Relaxed surfaces of CdTe2 (Pa-3)

Miller indices refer to the conventional cell with roughly a = 7.1 Å. A slab's termination, or an adsorbate's site, needn't be the most stable one. Unless it was free, the lattice is the bulk crystal's, which may come from another functional.

A (100) slab (8 Cd and 16 Te atoms), relaxed in r2SCAN+rVV10 with the first 12 atoms held:
24
Lattice="7.1733 0 0 0 7.1733 0 0 0 26.7299" pbc="T T F"
Te 2.792 0.795 10.777
Te 0.795 4.382 10.777
Cd 0 0 11.572
Cd 3.587 3.587 11.572
Te 6.378 2.792 12.367
Te 4.382 6.378 12.367
Te 2.792 2.792 14.363
Te 0.795 6.378 14.363
Cd 3.587 0 15.158
Cd 0 3.587 15.158
Te 6.378 0.795 15.953
Te 4.382 4.382 15.953
Te 2.856 2.571 7.041
Te 0.731 6.158 7.041
Cd 0.269 3.387 8.131
Cd 3.317 6.974 8.131
Te 6.358 0.646 8.629
Te 4.401 4.233 8.629
Te 2.772 0.646 18.101
Te 0.815 4.233 18.101
Cd 3.856 3.387 18.599
Cd 6.904 6.974 18.599
Te 6.442 2.571 19.689
Te 4.317 6.158 19.689

A (201) slab (16 Cd and 32 Te atoms), relaxed in r2SCAN+rVV10 with the first 17 atoms held:
48
Lattice="7.1733 0 0 0 16.0399 0 0 0 27.0301" pbc="T T F"
Te 2.792 14.08 11.291
Te 6.378 11.583 11.82
Te 0.795 7.483 12.002
Cd 3.587 6.416 12.358
Cd 0 14.436 12.358
Te 6.378 5.349 12.713
Te 0.795 1.248 12.895
Te 4.382 14.791 13.424
Te 2.792 10.691 13.606
Cd 3.587 1.604 13.961
Cd 0 9.624 13.961
Te 4.382 8.557 14.317
Te 2.792 4.456 14.499
Te 6.378 1.96 15.028
Te 0.795 13.899 15.21
Cd 0 4.812 15.565
Cd 3.587 12.832 15.565
Te 2.706 13.992 7.121
Te 4.502 11.953 7.68
Te 2.776 7.985 7.934
Te 6.671 5.085 8.058
Cd 0.143 13.032 8.185
Cd 4.044 5.564 8.464
Te 0.649 1.237 8.593
Cd 0.124 7.556 9.234
Cd 3.16 16.005 9.226
Te 6.246 15.248 9.576
Te 0.806 10.731 9.724
Te 4.419 8.462 10.128
Cd 6.919 3.379 10.431
Te 2.671 4.255 10.503
Cd 3.726 11.378 10.452
Te 4.322 2.107 10.979
Te 6.3 11.8 15.782
Te 0.855 7.696 16.169
Te 4.379 5.253 16.624
Te 2.895 0.717 16.712
Cd 4.042 8.145 17.126
Cd 0.163 0.193 17.285
Te 2.832 10.594 17.823
Cd 3.511 2.993 18.192
Te 6.585 8.374 18.424
Te 3.648 14.341 18.357
Te 0.8 4.15 18.501
Cd 7.093 11.381 18.477
Te 6.206 2.115 19.168
Te 1.01 14.067 19.255
Te 4.409 11.761 19.753

A (210) slab (16 Cd and 32 Te atoms), relaxed in r2SCAN+rVV10 with the first 16 atoms held:
48
Lattice="7.1733 0 0 0 16.0399 0 0 0 27.0301" pbc="T T F"
Te 2.792 1.96 11.291
Te 0.795 9.979 11.291
Cd 0 1.604 12.358
Cd 3.587 9.624 12.358
Te 4.382 1.248 13.424
Te 6.378 9.268 13.424
Te 4.382 5.349 13.606
Te 6.378 13.369 13.606
Cd 0 6.416 13.961
Cd 3.587 14.436 13.961
Te 2.792 7.483 14.317
Te 0.795 15.503 14.317
Te 0.795 3.564 14.499
Te 2.792 11.583 14.499
Cd 3.587 3.208 15.565
Cd 0 11.228 15.565
Te 4.617 2.044 7.091
Te 6.143 10.064 7.091
Te 2.816 4.091 7.638
Te 0.771 12.111 7.638
Te 2.63 7.977 7.964
Te 0.956 15.997 7.964
Cd 0.323 2.699 8.099
Cd 3.263 10.719 8.099
Cd 3.704 0.258 9.171
Cd 7.056 8.278 9.171
Te 4.297 7.54 10.131
Te 6.463 15.56 10.131
Te 6.303 3.741 10.455
Cd 3.389 4.746 10.488
Te 4.457 11.761 10.455
Cd 0.198 12.766 10.488
Te 0.711 5.913 11.051
Te 2.875 13.933 11.051
Te 6.411 2.831 16.657
Te 6.269 7.247 16.728
Te 4.349 10.851 16.657
Te 4.491 15.267 16.728
Cd 3.268 7.993 17.103
Cd 0.319 16.012 17.103
Te 2.872 1.24 17.686
Te 0.715 9.26 17.686
Te 2.784 5.252 17.99
Te 0.802 13.272 17.99
Cd 6.938 5.068 18.442
Cd 3.822 13.087 18.442
Te 4.622 4.743 20.01
Te 6.138 12.763 20.01

A (110) slab (12 Cd and 24 Te atoms), relaxed in r2SCAN+rVV10 with the first 18 atoms held:
36
Lattice="7.1733 0 0 0 10.1445 0 0 0 30.7211" pbc="T T F"
Cd 0 0 12.262
Te 4.382 3.948 12.262
Cd 0 5.072 12.262
Te 2.792 6.197 12.262
Te 4.382 0 13.387
Te 0.795 2.536 13.674
Cd 3.587 2.536 14.798
Te 6.378 6.484 14.798
Cd 3.587 7.608 14.798
Te 0.795 8.733 14.798
Te 6.378 2.536 15.923
Te 2.792 5.072 16.21
Cd 0 0 17.335
Te 2.792 1.124 17.335
Cd 0 5.072 17.335
Te 4.382 9.02 17.335
Te 4.382 5.072 18.459
Te 0.795 7.608 18.746
Te 4.565 9.184 7.129
Te 2.828 1.197 7.243
Cd 0.319 10.063 7.964
Te 0.938 7.38 8.605
Te 0.672 3.844 9.608
Cd 3.7 7.972 9.618
Te 6.287 1.585 9.885
Cd 3.208 2.485 9.908
Te 6.396 7.578 10.778
Te 2.729 10.132 11.221
Te 6.29 1.608 19.749
Cd 3.37 2.396 19.817
Cd 3.72 7.851 19.85
Te 0.823 3.756 19.992
Te 6.39 7.372 21.011
Te 2.754 10.129 21.514
Cd 6.764 10.021 21.961
Te 4.53 0.179 23.628
